Relaxed surfaces of TiAl (P4/mmm)

Miller indices refer to the conventional cell with roughly a = 2.8 Å, c = 4.1 Å. A slab's termination, or an adsorbate's site, needn't be the most stable one. Unless it was free, the lattice is the bulk crystal's, which may come from another functional.

A (101) slab (10 Al and 10 Ti atoms), relaxed in r2SCAN:
20
Lattice="4.9501 0 0 0 5.6204 0 0 0 23.9537" pbc="T T F"
Al 2.379 1.405 7.276
Al 2.379 4.215 7.276
Ti 4.875 0 7.442
Ti 4.875 2.81 7.442
Ti 3.336 0 9.657
Al 0.868 1.405 9.656
Ti 3.336 2.81 9.657
Al 0.868 4.215 9.656
Ti 1.759 0 11.977
Al 4.234 1.405 11.977
Ti 1.759 2.81 11.977
Al 4.234 4.215 11.977
Ti 0.183 0 14.297
Al 2.651 1.405 14.297
Ti 0.183 2.81 14.297
Al 2.651 4.215 14.297
Ti 3.594 0 16.511
Ti 3.594 2.81 16.511
Al 1.14 1.405 16.677
Al 1.14 4.215 16.677

A (110) slab (12 Al and 12 Ti atoms), relaxed in r2SCAN:
24
Lattice="3.9742 0 0 0 8.1501 0 0 0 24.6355" pbc="T T F"
Ti 0 0 7.389
Al 1.987 2.038 7.373
Ti 0 4.075 7.389
Al 1.987 6.113 7.373
Ti 1.987 0 9.331
Al 0 2.038 9.318
Ti 1.987 4.075 9.331
Al 0 6.113 9.318
Ti 0 0 11.335
Al 1.987 2.038 11.318
Ti 0 4.075 11.335
Al 1.987 6.113 11.318
Ti 1.987 0 13.301
Al 0 2.038 13.318
Ti 1.987 4.075 13.301
Al 0 6.113 13.318
Ti 0 0 15.304
Al 1.987 2.038 15.318
Ti 0 4.075 15.304
Al 1.987 6.113 15.318
Ti 1.987 0 17.246
Ti 1.987 4.075 17.246
Al 0 2.038 17.263
Al 0 6.113 17.263

A (001) slab (6 Al and 6 Ti atoms), relaxed in r2SCAN with the first 4 atoms held:
12
Lattice="3.9742 0 0 0 3.9742 0 0 0 24.8877" pbc="T T F"
Ti 0 0 11.425
Ti 1.987 1.987 11.425
Al 1.987 0 13.463
Al 0 1.987 13.463
Ti 0 0 7.441
Ti 1.987 1.987 7.441
Al 1.987 0 9.377
Al 0 1.987 9.377
Ti 0 0 15.543
Ti 1.987 1.987 15.543
Al 1.987 0 17.421
Al 0 1.987 17.421

A (100) slab (16 Al and 16 Ti atoms), relaxed in r2SCAN:
32
Lattice="5.6204 0 0 0 8.1501 0 0 0 25.9407" pbc="T T F"
Al 1.405 2.038 7.471
Al 4.215 2.038 7.471
Ti 0 0.022 8.813
Ti 2.81 0.022 8.813
Ti 0 4.053 8.813
Ti 2.81 4.053 8.813
Al 1.405 6.113 10.134
Al 4.215 6.113 10.134
Al 1.405 2.038 10.178
Al 4.215 2.038 10.178
Ti 0 0.002 11.58
Ti 2.81 0.002 11.58
Ti 0 4.073 11.58
Ti 2.81 4.073 11.58
Al 1.405 2.038 12.985
Al 4.215 2.038 12.985
Al 1.405 6.113 12.956
Al 4.215 6.113 12.956
Ti 0 4.077 14.36
Ti 2.81 4.077 14.36
Ti 0 8.148 14.36
Ti 2.81 8.148 14.36
Al 1.405 2.038 15.807
Al 4.215 2.038 15.807
Al 1.405 6.113 15.763
Al 4.215 6.113 15.763
Ti 0 4.097 17.128
Ti 2.81 4.097 17.128
Ti 0 8.128 17.128
Ti 2.81 8.128 17.128
Al 1.405 6.113 18.47
Al 4.215 6.113 18.47
